Relaxed structures: P63cm YInO3(11-20) on Fdd2 Sr3P4(110)

1 cell of YInO3(11-20) on 2 of Sr3P4(110), with [1-100] along [1-10]; the film is strained by +3.4% and −4.8% in the plane and +1.0% along its normal. The learned potential PET-MAD placed the film on the substrate, for up to three pairs of terminations. DFT then relaxed up to 6 Å on each side of the interface, with the rest of the substrate held and the rest of the film rigid, and the same atoms of each slab alone.

The interface (36 In, 108 O, 64 P, 48 Sr and 36 Y atoms), relaxed in r2SCAN+rVV10:
292
Lattice="0 11.2349 0 -11.6741 0 0 0 0 56" pbc="T T F"
P -10.456 2.711 7.473
P -4.619 2.711 7.473
Sr -11.626 0.093 8.251
Sr -5.789 0.093 8.251
Sr -10.251 5.525 8.286
Sr -4.414 5.525 8.286
P -10.193 8.572 9.025
P -4.356 8.572 9.025
P -6 3.039 9.145
P -0.162 3.039 9.145
P -8.842 10.353 9.059
P -3.005 10.353 9.059
Sr -8.827 2.288 9.974
Sr -2.99 2.288 9.974
Sr -7.313 8.088 10.232
Sr -1.476 8.088 10.232
P -8.745 5.511 10.837
P -2.908 5.511 10.837
P -10.227 7.202 10.878
P -4.39 7.202 10.878
P -5.862 1.627 10.982
P -0.025 1.627 10.982
Sr -11.662 4.585 11.871
Sr -5.825 4.585 11.871
Sr -10.193 10.211 11.885
Sr -4.356 10.211 11.885
P -10.243 1.933 12.658
P -4.406 1.933 12.658
P -7.352 9.467 12.939
P -1.515 9.467 12.939
Sr -7.288 1.211 13.652
Sr -1.451 1.211 13.652
Sr -8.748 6.787 13.703
Sr -2.911 6.787 13.703
P -5.892 5.913 14.636
P -0.055 5.913 14.636
P -8.765 9.78 14.631
P -2.928 9.78 14.631
P -7.306 4.193 14.656
P -1.469 4.193 14.656
Sr -10.237 3.446 15.532
Sr -4.4 3.446 15.532
Sr -5.859 9.064 15.532
Sr -0.022 9.064 15.532
P -5.892 0.98 16.429
P -0.055 0.98 16.429
P -7.306 2.7 16.409
P -1.469 2.7 16.409
P -8.765 8.348 16.434
P -2.928 8.348 16.434
Sr -8.748 0.106 17.362
Sr -2.911 0.106 17.362
Sr -7.288 5.682 17.413
Sr -1.451 5.682 17.413
P -7.352 8.661 18.126
P -1.515 8.661 18.126
P -10.27 4.935 18.45
P -4.433 4.935 18.45
Sr -11.666 2.255 19.214
Sr -5.829 2.255 19.214
Sr -10.207 7.914 19.164
Sr -4.37 7.914 19.164
P -8.811 1.381 20.148
P -2.974 1.381 20.148
P -5.847 5.248 20.142
P -0.009 5.248 20.142
P -10.224 10.896 20.167
P -4.387 10.896 20.167
Sr -8.777 4.532 21.044
Sr -2.94 4.532 21.044
Sr -7.318 10.149 21.044
Sr -1.481 10.149 21.044
P -5.847 3.816 21.946
P -0.009 3.816 21.946
P -8.811 7.682 21.94
P -2.974 7.682 21.94
P -10.224 9.403 21.921
P -4.387 9.403 21.921
Sr -10.207 1.15 22.924
Sr -4.37 1.15 22.924
Sr -11.666 6.809 22.874
Sr -5.829 6.809 22.874
P -10.249 4.119 23.593
P -4.416 4.142 23.647
P -7.349 0.442 23.987
P -1.53 0.416 23.994
Sr -7.216 3.399 24.674
Sr -1.485 3.414 24.688
Sr -2.836 8.927 24.689
Sr -8.783 9.032 24.692
P -3.041 0.654 25.636
P -8.818 0.874 25.639
P -7.278 6.36 25.554
P -5.939 8.141 25.617
P -1.389 6.421 25.754
P -11.554 8.087 25.936
Sr -10.222 5.452 26.26
Sr -5.95 11.225 26.631
Sr -0.206 0.089 26.711
Sr -4.363 5.842 26.737
P -7.376 4.99 27.335
P -3.129 10.197 27.283
P -8.939 10.662 27.349
P -0.08 3.189 27.417
P -1.383 5.011 27.521
P -5.867 3.313 27.597
Sr -7.653 7.948 28.246
Sr -2.921 2.485 28.325
Sr -8.819 2.559 28.393
Sr -0.935 7.78 29.044
P -2.301 10.769 29.146
P -7.922 10.993 29.296
O -3.546 0.463 29.843
In -4.981 7.188 29.91
In -5.685 3.535 30.281
O -2.819 7.099 30.289
O -3.494 3.58 30.379
O -7.944 7.341 30.396
O -7.855 3.339 30.466
In -5.585 10.931 30.469
O -4.831 9.008 31.158
O -5.84 5.356 31.419
O -0.192 8.956 31.355
O -5.347 1.723 31.476
O -0.22 5.369 31.532
O -11.002 1.619 31.604
Y -2.489 5.271 31.602
Y -8.239 5.449 31.581
Y -8.49 9.025 31.733
Y -2.623 8.976 31.724
Y -8.768 1.634 31.758
Y -3.029 1.736 31.755
O -6.829 10.613 32.085
In -11.568 10.944 32.386
O -1.976 11.087 32.365
In -11.43 3.505 32.501
O -9.498 7.157 32.532
O -1.808 3.289 32.573
In -11.538 7.189 32.571
O -9.395 3.696 32.668
O -9.531 10.765 32.66
O -1.92 7.227 32.858
In -5.666 9.229 33.416
O -3.577 5.147 33.547
In -5.72 1.554 33.61
O -7.764 1.654 33.613
In -5.6 5.354 33.6
O -7.642 5.502 33.709
O -3.638 9.273 33.683
O -7.654 8.796 33.765
O -3.671 1.605 33.853
O -5.293 7.228 34.637
O -0.167 10.953 34.616
Y -8.409 3.507 34.733
O -5.95 3.471 34.656
O -0.076 3.486 34.708
O -11.175 7.224 34.74
Y -8.804 7.178 34.741
Y -8.378 10.93 34.702
O -5.962 10.973 34.717
Y -2.552 10.955 34.739
Y -2.526 3.491 34.754
Y -2.989 7.229 34.774
O -9.47 1.57 35.596
O -1.86 5.484 35.69
O -1.853 8.956 35.696
In -11.49 1.601 35.754
O -9.468 5.201 35.835
In -11.489 5.352 35.751
In -11.487 9.096 35.758
O -9.464 9.264 35.84
O -1.851 1.589 35.911
O -3.626 3.645 36.723
O -7.688 7.206 36.651
O -3.631 10.818 36.728
In -5.65 3.479 36.805
In -5.652 7.219 36.809
In -5.652 10.969 36.811
O -7.687 3.317 36.899
O -7.686 11.103 36.902
O -3.63 7.228 36.993
O -5.302 1.616 37.843
O -5.957 5.341 37.843
O -5.958 9.088 37.842
O -11.138 1.615 37.889
Y -8.783 1.602 37.865
Y -2.948 1.604 37.867
Y -8.396 5.339 37.863
Y -2.558 5.34 37.868
O -0.121 5.341 37.888
Y -8.395 9.084 37.864
Y -2.558 9.085 37.866
O -0.122 9.088 37.889
O -9.467 7.229 38.738
O -1.849 3.317 38.832
O -1.85 11.102 38.829
In -11.487 3.479 38.926
In -11.49 7.218 38.923
In -11.489 10.969 38.92
O -9.464 3.647 39.009
O -9.468 10.819 39.003
O -1.851 7.206 39.08
O -7.688 1.589 39.819
O -3.631 5.2 39.897
O -3.626 9.263 39.892
In -5.652 1.602 39.978
In -5.652 5.352 39.98
In -5.65 9.097 39.974
O -7.686 5.485 40.07
O -7.687 8.935 40.067
O -3.63 1.611 40.161
Y -8.395 3.466 41.033
O -5.958 3.471 41.01
Y -2.558 3.467 41.035
Y -8.783 7.22 41.033
O -5.302 7.233 41.011
Y -2.948 7.221 41.036
Y -8.396 10.956 41.032
O -5.957 10.959 41.011
Y -2.558 10.957 41.037
O -0.122 3.471 41.058
O -11.138 7.233 41.057
O -0.121 10.959 41.056
O -9.467 1.612 41.906
O -1.85 5.485 41.998
O -1.849 8.934 42.001
In -11.49 1.601 42.091
In -11.489 5.352 42.089
In -11.487 9.096 42.095
O -1.851 1.589 42.248
O -9.468 5.201 42.172
O -9.464 9.264 42.178
O -7.688 7.206 42.988
In -5.65 3.479 43.142
O -3.626 3.645 43.06
In -5.652 7.219 43.147
O -3.631 10.818 43.065
In -5.652 10.969 43.148
O -7.687 3.317 43.236
O -7.686 11.103 43.239
O -3.63 7.228 43.33
O -11.101 1.602 44.21
Y -8.744 1.598 44.193
O -5.33 1.608 44.212
Y -2.999 1.605 44.198
O -5.918 5.344 44.204
Y -2.616 5.342 44.204
O -0.164 5.346 44.206
Y -8.339 5.35 44.193
Y -8.336 9.08 44.196
O -5.918 9.094 44.205
Y -2.619 9.106 44.205
O -0.166 9.098 44.208
O -9.493 7.219 45.056
O -1.84 3.298 45.153
In -11.466 3.481 45.171
In -11.529 7.221 45.166
In -11.466 10.961 45.174
O -1.841 11.148 45.155
O -9.443 3.668 45.32
O -9.443 10.764 45.321
O -1.897 7.223 45.402
O -7.78 1.6 46.163
O -3.577 5.121 46.271
O -3.577 9.322 46.272
In -5.704 1.603 46.432
In -5.632 5.349 46.429
O -7.702 5.563 46.396
O -7.701 8.874 46.399
In -5.631 9.089 46.43
O -3.63 1.604 46.526
Y -2.468 3.434 47.293
Y -8.404 3.515 47.294
O -6.108 3.485 47.311
O -0.091 3.47 47.27
O -11.226 7.218 47.27
Y -8.889 7.218 47.259
O -5.139 7.219 47.292
Y -2.896 7.221 47.34
Y -8.403 10.922 47.294
O -6.107 10.956 47.31
Y -2.47 11.009 47.295
O -0.092 10.968 47.273
In -11.417 1.602 48.305
O -9.43 1.602 48.315
In -11.512 5.34 48.298
In -11.512 9.097 48.299
O -9.521 5.236 48.437
O -1.835 5.437 48.406
O -1.836 9.003 48.408
O -9.522 9.202 48.436
O -1.739 1.603 48.549

The strained slab of P63cm YInO3(11-20) alone (36 In, 108 O and 36 Y atoms), relaxed in r2SCAN+rVV10:
180
Lattice="0 11.2349 0 -11.6741 0 0 0 0 32" pbc="T T F"
O -7.584 7.238 6.917
O -3.687 3.607 7.033
O -3.687 10.869 7.032
O -7.676 3.404 7.069
In -5.585 7.238 7.147
O -7.676 11.073 7.068
In -5.678 3.501 7.154
O -3.598 7.238 7.16
In -5.677 10.975 7.154
Y -8.733 1.621 8.107
O -0.282 5.357 8.147
O -0.282 9.12 8.145
O -10.969 1.62 8.169
O -5.397 1.62 8.175
Y -3.051 1.62 8.197
Y -2.575 5.327 8.158
Y -8.312 5.411 8.163
O -5.917 5.371 8.175
Y -8.312 9.066 8.163
O -5.918 9.106 8.176
Y -2.575 9.149 8.157
O -9.467 7.239 8.929
In -11.473 3.491 9.024
In -11.542 7.239 9.021
In -11.472 10.985 9.025
O -1.868 3.271 9.06
O -1.869 11.204 9.06
O -9.419 3.731 9.189
O -9.417 10.747 9.188
O -1.944 7.238 9.3
O -7.747 1.624 10.05
O -3.6 5.169 10.138
O -3.602 9.303 10.136
In -5.701 1.622 10.28
In -5.626 5.363 10.276
O -7.678 5.548 10.297
O -7.678 8.93 10.299
In -5.627 9.115 10.277
O -3.661 1.623 10.395
Y -8.466 3.501 11.248
O -6.004 3.499 11.238
O -0.078 3.491 11.246
O -11.172 7.243 11.238
O -5.259 7.238 11.239
Y -8.462 10.978 11.249
O -6.002 10.981 11.239
O -0.076 10.981 11.242
Y -2.507 3.482 11.257
Y -8.832 7.24 11.254
Y -2.898 7.239 11.266
Y -2.511 10.99 11.257
O -9.462 1.619 12.144
O -1.852 5.5 12.23
O -1.853 8.978 12.23
In -11.491 1.617 12.303
In -11.491 5.368 12.3
In -11.489 9.113 12.306
O -9.47 5.218 12.384
O -9.466 9.281 12.389
O -1.853 1.605 12.46
O -7.69 7.223 13.2
O -3.628 3.662 13.272
O -3.633 10.834 13.277
O -7.689 3.334 13.448
In -5.651 3.496 13.354
In -5.654 7.236 13.358
In -5.654 10.986 13.36
O -3.632 7.245 13.542
O -7.688 11.119 13.451
O -11.14 1.632 14.438
Y -8.785 1.619 14.414
O -5.304 1.632 14.392
Y -2.949 1.62 14.416
Y -8.398 5.355 14.412
O -5.959 5.358 14.392
Y -2.56 5.356 14.417
O -0.123 5.358 14.437
Y -8.397 9.1 14.413
O -5.96 9.105 14.391
Y -2.56 9.101 14.415
O -0.124 9.105 14.438
O -9.469 7.246 15.287
O -1.851 3.333 15.381
O -1.852 11.119 15.378
In -11.489 3.495 15.475
In -11.491 7.235 15.472
In -11.491 10.986 15.469
O -9.466 3.664 15.558
O -1.853 7.223 15.629
O -9.47 10.835 15.552
O -7.69 1.606 16.369
O -3.633 5.217 16.445
O -3.628 9.279 16.441
In -5.654 1.618 16.527
In -5.654 5.368 16.529
In -5.651 9.113 16.523
O -7.688 5.502 16.619
O -7.689 8.951 16.616
O -3.632 1.627 16.71
Y -8.397 3.483 17.582
O -5.96 3.488 17.559
Y -2.56 3.484 17.584
O -0.124 3.487 17.607
O -11.14 7.25 17.606
Y -8.785 7.236 17.582
O -5.304 7.25 17.56
Y -2.949 7.238 17.585
Y -8.398 10.973 17.581
O -5.959 10.975 17.56
Y -2.56 10.974 17.586
O -0.123 10.975 17.605
O -9.469 1.628 18.455
O -1.852 5.502 18.547
O -1.851 8.951 18.55
In -11.491 1.617 18.64
In -11.491 5.368 18.637
In -11.489 9.113 18.644
O -9.47 5.218 18.721
O -9.466 9.281 18.727
O -1.853 1.605 18.797
O -7.69 7.223 19.537
O -3.628 3.662 19.609
O -3.633 10.834 19.614
In -5.651 3.496 19.691
In -5.654 7.236 19.696
In -5.654 10.986 19.697
O -7.689 3.334 19.785
O -7.688 11.119 19.788
O -3.632 7.245 19.879
Y -8.746 1.614 20.741
Y -3.001 1.622 20.747
Y -8.341 5.367 20.742
Y -8.338 9.097 20.745
O -11.103 1.618 20.759
O -5.332 1.625 20.761
O -5.92 5.361 20.753
Y -2.618 5.359 20.753
O -0.165 5.362 20.755
O -5.92 9.11 20.754
Y -2.621 9.123 20.754
O -0.168 9.115 20.757
O -9.495 7.236 21.605
O -1.842 3.315 21.702
In -11.468 3.497 21.72
In -11.531 7.238 21.715
In -11.468 10.977 21.723
O -1.843 11.164 21.704
O -9.444 3.685 21.869
O -9.444 10.781 21.87
O -1.899 7.24 21.951
O -7.782 1.617 22.712
O -3.579 5.138 22.82
O -3.579 9.338 22.821
O -7.704 5.58 22.945
O -7.703 8.891 22.948
In -5.706 1.62 22.981
In -5.634 5.366 22.978
In -5.633 9.106 22.979
O -3.631 1.621 23.075
Y -8.406 3.531 23.843
Y -2.47 3.451 23.842
O -0.093 3.487 23.819
O -11.228 7.235 23.819
Y -8.891 7.234 23.808
O -5.141 7.236 23.841
Y -8.405 10.939 23.843
Y -2.471 11.026 23.845
O -0.094 10.985 23.822
O -6.11 3.501 23.86
Y -2.898 7.237 23.889
O -6.108 10.973 23.859
In -11.513 5.356 24.847
In -11.514 9.114 24.848
In -11.419 1.619 24.854
O -9.432 1.619 24.864
O -9.523 5.252 24.985
O -1.837 5.454 24.955
O -1.837 9.02 24.957
O -9.524 9.218 24.985
O -1.741 1.62 25.098
